Relaxed structures: P-3m1 TiSe2(0001) on P6/mmm YSi2(10-11)

12 cells of TiSe2(0001) on 6 of YSi2(10-11), with [1-210] along [10-1-2]; the film is strained by −0.1% and −0.7% in the plane and +1.0% along its normal. The learned potential PET-MAD placed the film on the substrate, for up to three pairs of terminations. DFT then relaxed up to 6 Å on each side of the interface, with the rest of the substrate held and the rest of the film rigid, and the same atoms of each slab alone.

The interface (48 Se, 60 Si, 24 Ti and 30 Y atoms), relaxed in r2SCAN+rVV10:
162
Lattice="0 10.622 0 -12.2001 0 0 0 0 36" pbc="T T F"
Si -10.167 3.542 6.514
Si -6.1 3.542 6.514
Si -2.033 3.542 6.514
Si -8.133 8.853 6.514
Si -4.066 8.853 6.514
Si 0 8.853 6.514
Y -8.14 1.392 7.225
Y -4.073 1.392 7.225
Y -0.006 1.392 7.225
Y -10.173 6.703 7.225
Y -6.106 6.703 7.225
Y -2.04 6.703 7.225
Si -12.198 4.451 7.333
Si -8.132 4.451 7.333
Si -4.065 4.451 7.333
Si -10.165 9.762 7.333
Si -6.098 9.762 7.333
Si -2.032 9.762 7.333
Si -10.166 0.495 9.289
Si -6.099 0.495 9.289
Si -2.033 0.495 9.289
Si -8.133 5.806 9.289
Si -4.066 5.806 9.289
Si 0.001 5.806 9.289
Y -10.164 3.59 9.7
Y -6.097 3.59 9.7
Y -2.031 3.59 9.7
Y -12.197 8.901 9.7
Y -8.131 8.901 9.7
Y -4.064 8.901 9.7
Si -12.197 1.317 10.137
Si -8.13 1.317 10.137
Si -4.064 1.317 10.137
Si -10.164 6.628 10.137
Si -6.097 6.628 10.137
Si -2.03 6.628 10.137
Si -8.133 2.906 11.874
Si -4.067 2.906 11.874
Si 0 2.906 11.874
Si -10.167 8.217 11.874
Si -6.1 8.217 11.874
Si -2.033 8.217 11.874
Y -10.167 0.64 12.313
Y -6.1 0.64 12.313
Y -2.033 0.64 12.313
Y -8.133 5.951 12.313
Y -4.067 5.951 12.313
Y 0 5.951 12.313
Si -10.167 3.685 12.752
Si -6.1 3.685 12.752
Si -2.033 3.685 12.752
Si -8.133 8.996 12.752
Si -4.067 8.996 12.752
Si 0 8.996 12.752
Si -2.023 5.183 14.542
Si -0.002 10.497 14.54
Si -10.208 5.168 14.577
Si -6.076 5.173 14.559
Si -8.151 10.48 14.563
Si -4.043 10.482 14.572
Y -8.133 2.895 14.837
Y -6.099 8.209 14.846
Y -4.058 2.901 14.864
Y -0.008 2.908 14.857
Y -10.177 8.21 14.853
Y -2.029 8.221 14.864
Si -6.089 0.652 15.342
Si -8.147 5.955 15.32
Si -10.184 0.681 15.377
Si -2.021 0.669 15.409
Si -4.043 5.986 15.382
Si -0.017 5.992 15.426
Si -10.181 2.126 17.239
Si -6.105 2.078 17.21
Si -2 2.16 17.224
Si -8.136 7.379 17.172
Si -4.047 7.442 17.239
Si -0.035 7.478 17.244
Y -6.071 5.225 17.522
Y -2.049 5.163 17.545
Y -12.176 10.479 17.539
Y -8.16 10.527 17.531
Y -10.185 5.237 17.634
Y -4.061 10.547 17.618
Si -8.121 3.06 17.842
Si -6.128 8.332 17.887
Si -10.137 8.287 18.047
Si -4.083 2.972 18.082
Si -2.054 8.354 18.15
Si -12.183 3.009 18.153
Se -8.59 0.871 20.462
Se -2.528 0.869 20.508
Se -8.653 4.463 20.514
Se -2.487 4.454 20.488
Se -11.629 6.19 20.505
Se -5.564 6.164 20.461
Se -8.6 7.985 20.534
Se -11.701 9.769 20.481
Se -5.497 9.772 20.498
Se -11.674 2.659 20.591
Se -5.544 2.667 20.563
Se -2.466 7.962 20.598
Ti -4.557 7.973 22.046
Ti -7.567 9.736 22.046
Ti -10.635 0.845 22.065
Ti -4.539 0.925 22.128
Ti -1.529 2.643 22.07
Ti -7.6 2.666 22.067
Ti -4.553 4.433 22.09
Ti -10.643 4.461 22.124
Ti -7.587 6.221 22.06
Ti -1.459 6.179 22.118
Ti -10.627 7.965 22.075
Ti -1.51 9.768 22.133
Se -6.596 0.892 23.578
Se -0.467 0.902 23.588
Se -9.625 2.646 23.561
Se -3.527 2.679 23.611
Se -6.595 4.441 23.571
Se -0.487 4.413 23.6
Se -9.617 6.223 23.599
Se -3.53 6.204 23.565
Se -6.566 7.976 23.569
Se -0.459 7.977 23.583
Se -9.612 9.742 23.563
Se -3.548 9.729 23.598
Se -8.624 0.894 26.603
Se -2.523 0.894 26.603
Se -11.674 2.664 26.603
Se -5.574 2.664 26.603
Se -8.624 4.434 26.603
Se -2.523 4.434 26.603
Se -11.674 6.205 26.603
Se -5.574 6.205 26.603
Se -8.624 7.975 26.603
Se -2.523 7.975 26.603
Se -11.674 9.745 26.603
Se -5.574 9.745 26.603
Ti -10.661 0.882 28.129
Ti -4.561 0.882 28.129
Ti -7.611 2.652 28.129
Ti -1.511 2.652 28.129
Ti -10.661 4.422 28.129
Ti -4.561 4.422 28.129
Ti -7.611 6.193 28.129
Ti -1.511 6.193 28.129
Ti -10.661 7.963 28.129
Ti -4.561 7.963 28.129
Ti -7.611 9.733 28.129
Ti -1.511 9.733 28.129
Se -6.595 0.892 29.653
Se -0.495 0.892 29.653
Se -9.645 2.663 29.653
Se -3.545 2.663 29.653
Se -6.595 4.433 29.653
Se -0.495 4.433 29.653
Se -9.645 6.203 29.653
Se -3.545 6.203 29.653
Se -6.595 7.974 29.653
Se -0.495 7.974 29.653
Se -9.645 9.744 29.653
Se -3.545 9.744 29.653

The strained slab of P-3m1 TiSe2(0001) alone (48 Se and 24 Ti atoms), relaxed in r2SCAN+rVV10:
72
Lattice="0 10.622 0 -12.2001 0 0 0 0 22.4" pbc="T T F"
Se -8.604 0.868 6.561
Se -2.503 0.868 6.561
Se -11.653 2.638 6.561
Se -5.553 2.638 6.561
Se -8.603 4.408 6.561
Se -2.503 4.408 6.561
Se -11.654 6.179 6.561
Se -5.553 6.179 6.561
Se -8.603 7.949 6.561
Se -2.503 7.949 6.561
Se -11.653 9.719 6.561
Se -5.553 9.719 6.561
Ti -10.637 0.867 8.091
Ti -4.537 0.867 8.09
Ti -7.587 2.637 8.091
Ti -1.487 2.637 8.091
Ti -10.637 4.408 8.09
Ti -4.537 4.408 8.091
Ti -7.587 6.178 8.091
Ti -1.487 6.178 8.09
Ti -10.637 7.949 8.09
Ti -4.537 7.949 8.091
Ti -7.587 9.719 8.09
Ti -1.487 9.718 8.091
Se -6.572 0.866 9.613
Se -0.473 0.866 9.613
Se -9.622 2.636 9.614
Se -3.522 2.636 9.613
Se -6.572 4.407 9.613
Se -0.472 4.407 9.614
Se -9.622 6.177 9.613
Se -3.522 6.177 9.614
Se -6.572 7.948 9.614
Se -0.472 7.948 9.613
Se -9.622 9.718 9.613
Se -3.522 9.718 9.614
Se -8.609 0.865 12.67
Se -2.509 0.865 12.67
Se -11.659 2.635 12.67
Se -5.559 2.635 12.67
Se -8.609 4.405 12.67
Se -2.509 4.405 12.67
Se -11.659 6.176 12.67
Se -5.559 6.176 12.67
Se -8.609 7.946 12.67
Se -2.509 7.946 12.67
Se -11.659 9.716 12.67
Se -5.559 9.716 12.67
Ti -10.646 0.853 14.196
Ti -4.546 0.853 14.196
Ti -7.596 2.623 14.196
Ti -1.496 2.623 14.196
Ti -10.646 4.393 14.196
Ti -4.546 4.393 14.196
Ti -7.596 6.164 14.196
Ti -1.496 6.164 14.196
Ti -10.646 7.934 14.196
Ti -4.546 7.934 14.196
Ti -7.596 9.704 14.196
Ti -1.496 9.704 14.196
Se -6.58 0.863 15.72
Se -0.48 0.863 15.72
Se -9.63 2.634 15.72
Se -3.53 2.634 15.72
Se -6.58 4.404 15.72
Se -0.48 4.404 15.72
Se -9.63 6.174 15.72
Se -3.53 6.174 15.72
Se -6.58 7.945 15.72
Se -0.48 7.945 15.72
Se -9.63 9.715 15.72
Se -3.53 9.715 15.72
